Relaxed structures: Fm-3m NbC(100) on F-43m BAs(100)

9 cells of NbC(100) on 8 of BAs(100), with [01-1] along [001]; the film is strained by +0.7% and +0.7% in the plane and +0.0% along its normal. The learned potential PET-MAD placed the film on the substrate, for up to three pairs of terminations. DFT then relaxed up to 6 Å on each side of the interface, with the rest of the substrate held and the rest of the film rigid, and the same atoms of each slab alone.

The interface (80 As, 80 B, 54 C and 54 Nb atoms), relaxed in r2SCAN+rVV10:
268
Lattice="6.7606 6.7606 0 -6.7606 6.7606 0 0 0 50.4" pbc="T T F"
B 3.373 3.38 6.982
B 3.373 10.141 6.982
B -3.377 6.761 7.211
B 3.384 6.761 7.211
As 0.004 2.063 7.881
As 0.002 4.701 7.883
As 0.004 8.824 7.881
As 0.002 11.462 7.883
As -3.378 5.024 8.064
As 3.382 5.024 8.064
As -3.376 8.499 8.064
As 3.384 8.499 8.064
B -1.571 1.747 9.219
B 1.58 1.749 9.216
B -1.573 5.011 9.22
B 1.578 5.013 9.218
B -1.571 8.507 9.219
B 1.58 8.509 9.216
B -1.573 11.772 9.22
B 1.578 11.774 9.218
As -5.111 6.762 10.349
As 1.65 6.762 10.349
As -1.649 6.76 10.351
As 5.112 6.76 10.351
As -1.71 3.379 10.459
As 1.713 3.381 10.458
As -1.71 10.14 10.459
As 1.713 10.142 10.458
B -3.38 6.76 11.542
B 3.38 6.76 11.542
B 0 0 11.588
B -3.38 3.38 11.636
B 0.001 3.38 11.613
B 3.381 3.38 11.636
B 0 6.761 11.588
B 0.001 10.141 11.613
As 0 1.69 12.785
As -3.38 5.07 12.785
As 0 5.07 12.785
As 3.38 5.07 12.785
As -3.38 8.451 12.785
As 0 8.451 12.785
As 3.38 8.451 12.785
As 0 11.831 12.785
B -1.69 1.69 13.98
B 1.69 1.69 13.98
B -5.07 5.07 13.98
B -1.69 5.07 13.98
B 1.69 5.07 13.98
B 5.07 5.07 13.98
B -1.69 8.451 13.98
B 1.69 8.451 13.98
As -1.69 3.38 15.175
As 1.69 3.38 15.175
As -5.07 6.761 15.175
As -1.69 6.761 15.175
As 1.69 6.761 15.175
As 5.07 6.761 15.175
As -1.69 10.141 15.175
As 1.69 10.141 15.175
B 0 0 16.37
B -3.38 3.38 16.37
B 0 3.38 16.37
B 3.38 3.38 16.37
B -3.38 6.761 16.37
B 0 6.761 16.37
B 3.38 6.761 16.37
B 0 10.141 16.37
As 0 1.69 17.565
As -3.38 5.07 17.565
As 0 5.07 17.565
As 3.38 5.07 17.565
As -3.38 8.451 17.565
As 0 8.451 17.565
As 3.38 8.451 17.565
As 0 11.831 17.565
B -1.69 1.69 18.761
B 1.69 1.69 18.761
B -5.07 5.07 18.761
B -1.69 5.07 18.761
B 1.69 5.07 18.761
B 5.07 5.07 18.761
B -1.69 8.451 18.761
B 1.69 8.451 18.761
As -1.69 3.38 19.956
As 1.69 3.38 19.956
As -5.07 6.761 19.956
As -1.69 6.761 19.956
As 1.69 6.761 19.956
As 5.07 6.761 19.956
As -1.69 10.141 19.956
As 1.69 10.141 19.956
B 0 0 21.151
B -3.38 3.38 21.151
B 0 3.38 21.151
B 3.38 3.38 21.151
B -3.38 6.761 21.151
B 0 6.761 21.151
B 3.38 6.761 21.151
B 0 10.141 21.151
As 0 1.69 22.346
As -3.38 5.07 22.346
As 0 5.07 22.346
As 3.38 5.07 22.346
As -3.38 8.451 22.346
As 0 8.451 22.346
As 3.38 8.451 22.346
As 0 11.831 22.346
B -1.69 1.69 23.541
B 1.69 1.69 23.541
B -5.07 5.07 23.541
B -1.69 5.07 23.541
B 1.69 5.07 23.541
B 5.07 5.07 23.541
B -1.69 8.451 23.541
B 1.69 8.451 23.541
As -1.69 3.38 24.736
As 1.69 3.38 24.736
As -5.07 6.761 24.736
As -1.69 6.761 24.736
As 1.69 6.761 24.736
As 5.07 6.761 24.736
As -1.69 10.141 24.736
As 1.69 10.141 24.736
B -3.382 3.381 25.886
B 0.017 3.381 25.925
B 3.374 6.716 25.906
B -3.386 6.806 25.906
B 0.007 6.782 25.945
B -0.021 10.142 25.946
B 0.007 13.5 25.945
B 3.38 3.381 25.983
As -3.392 5.117 27.016
As 3.368 8.405 27.015
As 0.024 1.682 27.111
As 0.024 5.08 27.113
As 3.379 5.079 27.204
As -3.382 8.443 27.203
As -0.008 8.475 27.175
As -0.006 11.808 27.176
B -1.714 5.11 28.184
B 5.047 8.412 28.182
B -5.006 5.041 28.279
B 1.754 8.482 28.278
B 1.655 5.11 28.418
B -5.106 8.413 28.417
B 5.07 5.098 28.458
B -1.692 8.426 28.458
As -2.05 3.38 29.164
As 2.188 10.142 29.457
As 1.573 3.381 29.595
As -5.152 6.635 29.556
As -1.662 6.611 29.573
As 1.609 6.889 29.555
As 5.099 6.913 29.573
As -1.654 10.142 29.652
B 3.308 3.381 30.716
B -3.43 6.265 30.67
B 3.33 7.257 30.67
B -1.11 3.381 30.883
C -3.541 5.674 32.078
C 3.219 7.845 32.079
C 3.21 3.38 32.244
C 0.929 10.14 32.21
C 0.947 1.137 32.256
C -1.38 3.38 32.283
Nb 0.9 3.38 32.323
C 0.947 5.622 32.257
C 5.48 5.611 32.283
Nb -1.206 5.768 32.314
Nb 5.556 7.753 32.313
C -1.281 7.909 32.283
Nb -1.163 10.14 32.347
Nb 2.992 10.14 32.272
Nb 3.168 5.557 32.434
Nb 0.922 7.841 32.375
Nb -3.594 7.963 32.434
Nb 0.922 12.44 32.376
Nb -1.261 3.379 34.413
Nb -3.544 5.591 34.436
Nb 3.216 7.93 34.435
C 3.21 10.141 34.411
Nb 0.92 1.181 34.526
C 0.969 3.38 34.501
Nb 3.211 3.38 34.518
Nb 0.92 5.579 34.526
C 3.218 5.641 34.489
Nb 5.5 5.58 34.526
C -1.307 5.658 34.457
C -3.543 7.879 34.489
Nb -1.261 7.94 34.526
C 0.967 7.866 34.47
C 5.454 7.862 34.457
C -1.312 10.14 34.504
Nb 0.927 10.14 34.531
C 0.967 12.415 34.47
C 0.935 1.133 36.73
C -1.3 3.38 36.724
Nb 0.98 3.378 36.7
C 3.216 3.381 36.724
C -3.542 5.624 36.687
Nb -1.324 5.636 36.671
C 0.935 5.627 36.73
C 5.468 5.633 36.736
Nb 3.199 5.66 36.681
Nb -3.562 7.863 36.68
C -1.292 7.887 36.736
Nb 0.993 7.871 36.664
C 3.219 7.896 36.686
Nb 5.437 7.886 36.671
Nb -1.31 10.139 36.709
C 0.948 10.141 36.735
Nb 3.188 10.139 36.664
Nb 0.993 12.412 36.664
Nb 0.953 1.127 38.935
Nb -1.3 3.38 38.935
C 0.953 3.38 38.935
Nb 3.207 3.38 38.935
Nb -3.554 5.634 38.935
C -1.3 5.634 38.935
Nb 0.953 5.634 38.935
C 3.207 5.634 38.935
Nb 5.46 5.634 38.935
C -3.554 7.887 38.935
Nb -1.3 7.887 38.935
C 0.953 7.887 38.935
Nb 3.207 7.887 38.935
C 5.46 7.887 38.935
C -1.3 10.141 38.935
Nb 0.953 10.141 38.935
C 3.207 10.141 38.935
C 0.953 12.394 38.935
Nb 0.952 3.381 41.127
Nb -1.301 5.634 41.127
Nb 3.206 5.634 41.127
Nb -3.555 7.888 41.127
Nb 0.952 7.888 41.127
Nb 5.459 7.888 41.127
Nb -1.301 10.141 41.127
Nb 3.206 10.141 41.127
Nb 0.952 12.395 41.127
C 0.952 1.127 41.185
C -1.302 3.38 41.185
C 3.205 3.38 41.185
C -3.555 5.634 41.185
C 0.952 5.634 41.185
C 5.459 5.634 41.185
C -1.302 7.887 41.185
C 3.205 7.887 41.185
C 0.952 10.141 41.185
Nb 0.952 1.129 43.243
Nb -1.302 3.382 43.243
Nb 3.205 3.382 43.243
Nb -3.555 5.636 43.243
Nb 0.952 5.636 43.243
Nb 5.459 5.636 43.243
Nb -1.302 7.889 43.243
Nb 3.205 7.889 43.243
Nb 0.952 10.143 43.243
C 0.953 3.38 43.454
C -1.3 5.633 43.454
C 3.207 5.633 43.454
C -3.554 7.887 43.454
C 0.953 7.887 43.454
C 5.46 7.887 43.454
C -1.3 10.14 43.454
C 3.207 10.14 43.454
C 0.953 12.394 43.454

The strained slab of Fm-3m NbC(100) alone (54 C and 54 Nb atoms), relaxed in r2SCAN+rVV10:
108
Lattice="6.7606 6.7606 0 -6.7606 6.7606 0 0 0 25.6" pbc="T T F"
C 0.911 1.114 7.206
C -1.342 3.367 7.206
C 3.165 3.367 7.206
C -3.596 5.621 7.206
C 0.911 5.621 7.206
C 5.418 5.621 7.206
C -1.342 7.874 7.206
C 3.165 7.874 7.206
C 0.911 10.128 7.206
Nb 0.911 3.367 7.389
Nb -1.342 5.621 7.389
Nb 3.165 5.621 7.389
Nb -3.596 7.875 7.389
Nb 0.911 7.875 7.389
Nb 5.418 7.875 7.389
Nb -1.342 10.128 7.389
Nb 3.165 10.128 7.389
Nb 0.911 12.382 7.389
Nb 0.912 1.114 9.526
Nb -1.342 3.367 9.526
C 0.911 3.368 9.451
Nb 3.165 3.367 9.526
Nb -3.595 5.621 9.526
C -1.342 5.621 9.451
Nb 0.912 5.621 9.526
C 3.165 5.621 9.451
Nb 5.419 5.621 9.526
C -3.596 7.875 9.451
Nb -1.342 7.874 9.526
C 0.911 7.875 9.451
Nb 3.165 7.874 9.526
C 5.418 7.875 9.451
C -1.342 10.128 9.451
Nb 0.912 10.128 9.526
C 3.165 10.128 9.451
C 0.911 12.382 9.451
C 0.911 1.114 11.716
C -1.343 3.368 11.716
Nb 0.91 3.368 11.666
C 3.164 3.368 11.716
C -3.596 5.621 11.716
Nb -1.343 5.621 11.666
C 0.911 5.621 11.716
Nb 3.164 5.621 11.666
C 5.418 5.621 11.716
Nb -3.597 7.875 11.666
C -1.343 7.875 11.716
Nb 0.91 7.875 11.666
C 3.164 7.875 11.716
Nb 5.418 7.875 11.666
Nb -1.343 10.128 11.666
C 0.911 10.128 11.716
Nb 3.164 10.128 11.666
Nb 0.91 12.382 11.666
Nb 0.911 1.114 13.925
Nb -1.342 3.368 13.925
C 0.911 3.368 13.925
Nb 3.165 3.368 13.925
Nb -3.596 5.621 13.925
C -1.342 5.621 13.925
Nb 0.911 5.621 13.925
C 3.165 5.621 13.925
Nb 5.418 5.621 13.925
C -3.596 7.875 13.925
Nb -1.342 7.875 13.925
C 0.911 7.875 13.925
Nb 3.165 7.875 13.925
C 5.418 7.875 13.925
C -1.342 10.128 13.925
Nb 0.911 10.128 13.925
C 3.165 10.128 13.925
C 0.911 12.382 13.925
Nb 0.91 3.368 16.117
Nb -1.343 5.621 16.117
Nb 3.164 5.621 16.117
Nb -3.597 7.875 16.117
Nb 0.91 7.875 16.117
Nb 5.417 7.875 16.117
Nb -1.343 10.129 16.117
Nb 3.164 10.129 16.117
Nb 0.91 12.382 16.117
C 0.91 1.114 16.175
C -1.344 3.368 16.175
C 3.163 3.368 16.175
C -3.597 5.621 16.175
C 0.91 5.621 16.175
C 5.417 5.621 16.175
C -1.344 7.875 16.175
C 3.163 7.875 16.175
C 0.91 10.128 16.175
Nb 0.91 1.116 18.233
Nb -1.344 3.37 18.233
Nb 3.163 3.37 18.233
Nb -3.597 5.623 18.233
Nb 0.91 5.623 18.233
Nb 5.417 5.623 18.233
Nb -1.344 7.877 18.233
Nb 3.163 7.877 18.233
Nb 0.91 10.13 18.233
C 0.911 3.367 18.444
C -1.342 5.62 18.444
C 3.165 5.62 18.444
C -3.596 7.874 18.444
C 0.911 7.874 18.444
C 5.418 7.874 18.444
C -1.342 10.127 18.444
C 3.165 10.127 18.444
C 0.911 12.381 18.444

The interface (80 As, 80 B, 54 C and 54 Nb atoms), relaxed in r2SCAN+rVV10:
268
Lattice="6.7606 6.7606 0 -6.7606 6.7606 0 0 0 51.2" pbc="T T F"
As -3.383 4.646 6.83
As 3.378 4.646 6.83
As -3.382 8.893 6.829
As 3.379 8.893 6.829
B -4.37 5.006 8.573
B -2.394 5.01 8.575
B 2.39 5.006 8.573
B 4.367 5.01 8.575
B -4.374 8.517 8.567
B -2.389 8.52 8.57
B 2.387 8.517 8.567
B 4.371 8.52 8.57
As -1.793 6.765 9.448
As 4.967 6.765 9.448
As -4.964 6.762 9.45
As 1.796 6.762 9.45
As -1.741 3.385 9.584
As 1.741 3.38 9.586
As -1.741 10.146 9.584
As 1.741 10.141 9.586
B 0 0.001 10.593
B 0 6.762 10.593
B 0 3.382 10.706
B 0 10.142 10.706
B -3.379 6.762 10.825
B 3.382 6.762 10.825
B -3.379 3.38 10.887
B 3.381 3.38 10.887
As 0.001 1.676 11.89
As 0.001 5.089 11.89
As 0.001 8.436 11.89
As 0.001 11.85 11.89
As -3.38 5.082 11.996
As 3.381 5.082 11.996
As -3.38 8.44 11.995
As 3.381 8.44 11.995
B -1.69 1.69 13.134
B 1.69 1.69 13.134
B -5.07 5.07 13.134
B -1.69 5.07 13.134
B 1.69 5.07 13.134
B 5.07 5.07 13.134
B -1.69 8.451 13.134
B 1.69 8.451 13.134
As -1.69 3.38 14.329
As 1.69 3.38 14.329
As -5.07 6.761 14.329
As -1.69 6.761 14.329
As 1.69 6.761 14.329
As 5.07 6.761 14.329
As -1.69 10.141 14.329
As 1.69 10.141 14.329
B 0 0 15.524
B -3.38 3.38 15.524
B 0 3.38 15.524
B 3.38 3.38 15.524
B -3.38 6.761 15.524
B 0 6.761 15.524
B 3.38 6.761 15.524
B 0 10.141 15.524
As 0 1.69 16.719
As -3.38 5.07 16.719
As 0 5.07 16.719
As 3.38 5.07 16.719
As -3.38 8.451 16.719
As 0 8.451 16.719
As 3.38 8.451 16.719
As 0 11.831 16.719
B -1.69 1.69 17.914
B 1.69 1.69 17.914
B -5.07 5.07 17.914
B -1.69 5.07 17.914
B 1.69 5.07 17.914
B 5.07 5.07 17.914
B -1.69 8.451 17.914
B 1.69 8.451 17.914
As -1.69 3.38 19.109
As 1.69 3.38 19.109
As -5.07 6.761 19.109
As -1.69 6.761 19.109
As 1.69 6.761 19.109
As 5.07 6.761 19.109
As -1.69 10.141 19.109
As 1.69 10.141 19.109
B 0 0 20.304
B -3.38 3.38 20.304
B 0 3.38 20.304
B 3.38 3.38 20.304
B -3.38 6.761 20.304
B 0 6.761 20.304
B 3.38 6.761 20.304
B 0 10.141 20.304
As 0 1.69 21.499
As -3.38 5.07 21.499
As 0 5.07 21.499
As 3.38 5.07 21.499
As -3.38 8.451 21.499
As 0 8.451 21.499
As 3.38 8.451 21.499
As 0 11.831 21.499
B -1.69 1.69 22.694
B 1.69 1.69 22.694
B -5.07 5.07 22.694
B -1.69 5.07 22.694
B 1.69 5.07 22.694
B 5.07 5.07 22.694
B -1.69 8.451 22.694
B 1.69 8.451 22.694
As -1.69 3.38 23.89
As 1.69 3.38 23.89
As -5.07 6.761 23.89
As -1.69 6.761 23.89
As 1.69 6.761 23.89
As 5.07 6.761 23.89
As -1.69 10.141 23.89
As 1.69 10.141 23.89
B 0 0 25.085
B -3.38 3.38 25.085
B 0 3.38 25.085
B 3.38 3.38 25.085
B -3.38 6.761 25.085
B 0 6.761 25.085
B 3.38 6.761 25.085
B 0 10.141 25.085
As 0.002 1.69 26.239
As -3.379 8.451 26.227
As 3.381 8.451 26.227
As -3.381 5.07 26.339
As 0.003 5.071 26.296
As 3.384 5.07 26.338
As 0 8.451 26.273
As -0.001 11.831 26.296
B -1.735 8.449 27.428
B -5.053 8.451 27.391
B 1.736 8.45 27.426
B 5.055 8.452 27.391
B -1.646 5.084 27.542
B 1.65 5.084 27.544
B -1.646 11.818 27.547
B 1.646 11.817 27.544
As -1.686 3.337 28.673
As 1.689 3.336 28.673
As -5.071 6.805 28.672
As -1.677 6.814 28.716
As 1.68 6.816 28.715
As 5.074 6.807 28.673
As -1.677 10.084 28.716
As 1.681 10.085 28.714
B 0.002 0.857 29.433
B 0.001 2.525 29.433
B 0.001 7.626 29.574
B 0.002 9.274 29.574
B -3.361 3.362 29.87
B 3.363 3.362 29.871
B -3.398 6.779 29.87
B 3.4 6.779 29.87
As -3.379 5.07 30.991
As 3.379 5.071 30.991
As -3.413 8.45 31.046
As 3.413 8.45 31.045
C -2.2 8.449 32.65
C 2.2 8.449 32.649
C 0 1.689 33.133
C 0 6.16 33.127
Nb 0 8.449 33.133
C 0 10.739 33.128
C -2.222 3.921 33.249
C 2.221 3.921 33.249
C -4.54 6.217 33.249
C 4.539 6.217 33.248
Nb -2.183 6.093 33.287
Nb 2.182 6.093 33.287
Nb -4.623 8.449 33.33
Nb 4.621 8.449 33.33
Nb -2.183 10.805 33.287
Nb 2.182 10.806 33.287
Nb 0 3.915 33.371
Nb -0.001 12.983 33.371
C 0 8.449 35.322
C 0 3.957 35.423
C -2.246 6.179 35.402
C 2.245 6.179 35.402
Nb -0.002 6.285 35.45
Nb -0.002 10.613 35.45
C -2.246 10.72 35.402
C 2.244 10.72 35.402
C 0 12.941 35.423
Nb -0.002 1.688 35.537
Nb -2.286 3.887 35.474
Nb 2.286 3.888 35.474
Nb -4.473 6.251 35.473
Nb 4.474 6.251 35.474
C -4.493 8.449 35.464
Nb -2.243 8.45 35.49
Nb 2.243 8.449 35.49
C 4.491 8.449 35.464
Nb -0.002 3.964 37.636
Nb -2.209 6.157 37.625
Nb 2.211 6.156 37.625
Nb -0.002 8.447 37.624
C 2.259 8.448 37.639
C -2.261 8.451 37.639
Nb -2.212 10.743 37.625
Nb 2.209 10.742 37.625
Nb 0 12.936 37.636
C 0 1.689 37.706
C -2.273 3.933 37.686
C 2.269 3.933 37.686
C -4.489 6.204 37.685
C 0 6.202 37.669
C 4.49 6.205 37.686
Nb -4.54 8.446 37.652
Nb 4.539 8.449 37.652
C -0.001 10.695 37.669
Nb -0.001 1.689 39.891
Nb -2.255 3.942 39.891
C -0.001 3.942 39.891
Nb 2.252 3.942 39.891
Nb -4.509 6.196 39.891
C -2.255 6.196 39.891
Nb -0.001 6.196 39.891
C 2.252 6.196 39.891
Nb 4.506 6.196 39.891
C -4.508 8.449 39.891
Nb -2.255 8.449 39.891
C -0.001 8.449 39.891
Nb 2.252 8.449 39.891
C 4.506 8.449 39.891
C -2.255 10.703 39.891
Nb -0.001 10.703 39.891
C 2.252 10.703 39.891
C -0.001 12.956 39.891
C -0.003 1.689 42.141
C -2.257 3.942 42.141
Nb -0.003 3.942 42.083
C 2.251 3.942 42.141
C -4.51 6.196 42.141
Nb -2.256 6.196 42.083
C -0.003 6.196 42.141
Nb 2.251 6.196 42.083
C 4.504 6.196 42.141
Nb -4.51 8.45 42.083
C -2.257 8.449 42.141
Nb -0.003 8.45 42.083
C 2.251 8.449 42.141
Nb 4.505 8.45 42.083
Nb -2.256 10.703 42.083
C -0.003 10.703 42.141
Nb 2.251 10.703 42.083
Nb -0.003 12.957 42.083
Nb -0.003 1.691 44.199
Nb -2.256 3.944 44.199
Nb 2.251 3.944 44.199
Nb -4.51 6.198 44.199
Nb -0.003 6.198 44.199
Nb 4.504 6.198 44.199
Nb -2.256 8.451 44.199
Nb 2.251 8.451 44.199
Nb -0.003 10.705 44.199
C -0.001 3.942 44.41
C -2.255 6.195 44.41
C 2.252 6.195 44.41
C -4.509 8.449 44.41
C -0.001 8.449 44.41
C 4.506 8.449 44.41
C -2.255 10.702 44.41
C 2.252 10.702 44.41
C -0.001 12.956 44.41
